Relaxed crystal structures

IrZn (P63/mmc), relaxed in r2SCAN:
{"group": "P6_3/mmc", "cell": {"a": 2.779, "c": 16.569}, "sites": [["Ir", "4f", "1/3", "2/3", 0.625], ["Zn", "2a", 0, 0, 0], ["Zn", "2c", "1/3", "2/3", 0.25]]}

CrIr2Zn (P63/mmc), relaxed in r2SCAN:
{"group": "P6_3/mmc", "cell": {"a": 2.731, "c": 16.97}, "sites": [["Ir", "4f", "1/3", "2/3", 0.6294], ["Zn", "2a", 0, 0, 0], ["Cr", "2c", "1/3", "2/3", 0.25]]}

CrIr2Zn (P63/mmc), no spin, relaxed in r2SCAN:
{"group": "P6_3/mmc", "cell": {"a": 2.698, "c": 17}, "sites": [["Ir", "4f", "1/3", "2/3", 0.6321], ["Zn", "2a", 0, 0, 0], ["Cr", "2c", "1/3", "2/3", 0.25]]}

OsIrZn2 (P63/mmc), relaxed in r2SCAN:
{"group": "P6_3/mmc", "cell": {"a": 2.757, "c": 16.876}, "sites": [["Zn", "4f", "1/3", "2/3", 0.6236], ["Ir", "2a", 0, 0, 0], ["Os", "2c", "1/3", "2/3", 0.25]]}

CoNi (P63/mmc), relaxed in r2SCAN:
{"group": "P6_3/mmc", "cell": {"a": 2.454, "c": 16.238}, "sites": [["Co", "4f", "1/3", "2/3", 0.6253], ["Ni", "2a", 0, 0, 0], ["Ni", "2c", "1/3", "2/3", 0.25]]}

RhPd (P63/mmc), no spin, relaxed in r2SCAN:
{"group": "P6_3/mmc", "cell": {"a": 2.724, "c": 17.806}, "sites": [["Rh", "4f", "1/3", "2/3", 0.624], ["Pd", "2a", 0, 0, 0], ["Pd", "2c", "1/3", "2/3", 0.25]]}

CrRu (Cmcm), relaxed in r2SCAN:
{"group": "Cmcm", "cell": {"a": 2.766, "b": 4.592, "c": 17.112}, "sites": [["Cr", "4a", 0, 0, 0], ["Cr", "4c", 0, 0.2738, 0.25], ["Ru", "8f", 0, 0.359, 0.626]]}
